Relaxed structures: I41/amd Sn(101) on P63/mmc YSF(0001)

4 cells of Sn(101) on 6 of YSF(0001), with [10-1] along [10-10]; the film is strained by +4.9% and +3.5% in the plane and −3.7% along its normal. The learned potential PET-MAD placed the film on the substrate, for up to three pairs of terminations. DFT then relaxed up to 6 Å on each side of the interface, with the rest of the substrate held and the rest of the film rigid, and the same atoms of each slab alone.

The interface (F36S36Sn40Y36), relaxed in r2SCAN+rVV10:
148
Lattice="-6.04 3.4872 0 -6.04 -10.4615 0 0 0 51.84" pbc="T T F"
F -6.283 -10.318 6.644
F -10.277 -7.993 6.572
F -4.27 -6.831 6.644
F -8.263 -4.506 6.572
F -2.257 -3.344 6.644
F -6.25 -1.019 6.572
Y -10.305 -5.683 6.947
Y -8.291 -2.196 6.947
Y -6.278 1.291 6.947
S -10.078 -5.805 9.457
S -6.013 -5.83 9.516
S -8.064 -2.318 9.457
S -4 -2.343 9.516
S -1.987 1.145 9.516
S -6.051 1.169 9.457
Y -7.998 -7.01 10.89
Y -5.984 -3.523 10.89
Y -3.971 -0.036 10.89
Y -4.08 -6.944 10.973
Y -2.066 -3.457 10.973
Y -0.053 0.03 10.973
S -6.04 -8.137 12.375
S -8.053 -4.65 12.375
S -4.027 -4.65 12.375
S -6.04 -1.162 12.375
S -2.013 -1.162 12.375
S -4.027 2.325 12.375
Y -6.04 -8.137 15.11
F -8.053 -6.974 15.11
F -4.027 -6.974 15.11
F -10.067 -5.812 15.11
F -6.04 -5.812 15.11
Y -8.053 -4.65 15.11
Y -4.027 -4.65 15.11
F -6.04 -3.487 15.11
F -2.013 -3.487 15.11
F -8.053 -2.325 15.11
F -4.027 -2.325 15.11
Y -6.04 -1.162 15.11
Y -2.013 -1.162 15.11
F -4.027 0 15.11
F 0 0 15.11
F -6.04 1.162 15.11
F -2.013 1.162 15.11
Y -4.027 2.325 15.11
S -6.04 -8.137 17.845
S -8.053 -4.65 17.845
S -4.027 -4.65 17.845
S -6.04 -1.162 17.845
S -2.013 -1.162 17.845
S -4.027 2.325 17.845
Y -8.053 -6.974 19.287
Y -4.027 -6.974 19.287
Y -6.04 -3.487 19.287
Y -2.013 -3.487 19.287
Y -4.027 0 19.287
Y 0 0 19.287
S -10.067 -5.812 20.729
S -6.04 -5.812 20.729
S -8.053 -2.325 20.729
S -4.027 -2.325 20.729
S -6.04 1.162 20.729
S -2.013 1.162 20.729
F -6.04 -8.137 23.464
F -8.053 -6.974 23.464
F -4.027 -6.974 23.464
Y -10.067 -5.812 23.464
Y -6.04 -5.812 23.464
F -8.053 -4.65 23.464
F -4.027 -4.65 23.464
F -6.04 -3.487 23.464
F -2.013 -3.487 23.464
Y -8.053 -2.325 23.464
Y -4.027 -2.325 23.464
F -6.04 -1.162 23.464
F -2.013 -1.162 23.464
F -4.027 0 23.464
F 0 0 23.464
Y -6.04 1.162 23.464
Y -2.013 1.162 23.464
F -4.027 2.325 23.464
S -10.144 -5.756 26.222
S -5.988 -5.844 26.183
S -3.974 -2.354 26.183
S -8.139 -2.276 26.23
S -1.975 1.14 26.175
S -6.127 1.202 26.222
Y -8.089 -6.953 27.535
Y -6.073 -3.468 27.53
Y -4.063 0.02 27.535
Y -0.006 0.004 27.725
Y -4.028 -6.975 27.758
Y -2.013 -3.486 27.756
S -7.99 -4.68 29.068
S -5.982 -1.202 29.067
S -3.985 2.3 29.052
S -6.168 -8.084 29.155
S -4.148 -4.579 29.168
S -2.124 -1.079 29.155
Y -6.232 -5.714 31.029
Y -4.206 -2.21 31.025
Y -2.231 1.287 31.019
F -7.837 -7.101 31.525
F -3.811 -0.127 31.525
F -5.731 -3.665 31.632
F -4.664 -6.728 31.779
F -2.545 -3.054 31.784
F -0.696 0.4 32.003
Sn -4.892 -7.605 34.388
Sn -1.9 -2.421 34.388
Sn -3.438 1.986 34.425
Sn -6.506 -3.216 34.53
Sn -6.037 3.486 34.496
Sn -7.517 -6.113 34.637
Sn -4.503 -0.893 34.639
Sn -3.044 -5.216 34.66
Sn -1.739 1.005 36.924
Sn -9.362 -5.056 36.983
Sn -4.816 -4.193 36.979
Sn -6.342 0.176 36.984
Sn -6.069 -6.957 37.307
Sn -3.049 -1.725 37.308
Sn -4.478 2.586 37.298
Sn -7.576 -2.599 37.392
Sn -7.907 -5.895 39.633
Sn -3.377 -5.023 39.633
Sn -4.887 -0.664 39.633
Sn -0.357 0.207 39.633
Sn -4.538 -7.843 40.212
Sn -6.048 -3.484 40.212
Sn -1.518 -2.612 40.212
Sn -3.028 1.747 40.212
Sn -6.415 -6.759 42.415
Sn -7.926 -2.4 42.415
Sn -3.396 -1.528 42.415
Sn -4.906 2.831 42.415
Sn -9.14 -5.185 42.847
Sn -4.61 -4.313 42.847
Sn -6.12 0.046 42.847
Sn -1.59 0.918 42.847
Sn -9.531 -8.439 45.02
Sn -5.001 -7.567 45.02
Sn -6.511 -3.208 45.02
Sn -1.981 -2.336 45.02
Sn -6.067 -10.44 45.319
Sn -7.577 -6.081 45.319
Sn -3.047 -5.209 45.319
Sn -4.557 -0.85 45.319

The strained slab of I41/amd Sn(101) alone (Sn40), relaxed in r2SCAN+rVV10:
40
Lattice="-6.04 3.4872 0 -6.04 -10.4615 0 0 0 24" pbc="T T F"
Sn -9.547 -8.427 6.503
Sn -5.017 -7.555 6.504
Sn -6.527 -3.196 6.503
Sn -1.997 -2.324 6.503
Sn -6.102 -10.415 6.705
Sn -7.612 -6.056 6.705
Sn -3.082 -5.184 6.705
Sn -4.592 -0.825 6.705
Sn -7.931 -9.36 9.02
Sn -9.441 -5.001 9.02
Sn -4.913 -4.129 9.02
Sn -6.422 0.23 9.02
Sn -10.675 -7.776 9.397
Sn -6.145 -6.904 9.398
Sn -7.656 -2.545 9.397
Sn -3.125 -1.673 9.397
Sn -6.506 -10.187 11.704
Sn -8.016 -5.829 11.704
Sn -3.486 -4.957 11.704
Sn -4.996 -0.598 11.704
Sn -9.177 -8.648 12.283
Sn -4.647 -7.776 12.283
Sn -6.157 -3.417 12.283
Sn -1.627 -2.545 12.283
Sn -11.055 -7.564 14.486
Sn -6.525 -6.692 14.486
Sn -8.035 -2.333 14.486
Sn -3.505 -1.461 14.486
Sn -7.739 -9.477 14.918
Sn -9.249 -5.118 14.918
Sn -4.719 -4.246 14.918
Sn -6.229 0.113 14.918
Sn -9.641 -8.372 17.09
Sn -5.111 -7.5 17.09
Sn -6.621 -3.141 17.09
Sn -2.091 -2.27 17.09
Sn -6.176 -10.374 17.389
Sn -7.686 -6.015 17.389
Sn -3.156 -5.143 17.389
Sn -4.666 -0.784 17.389
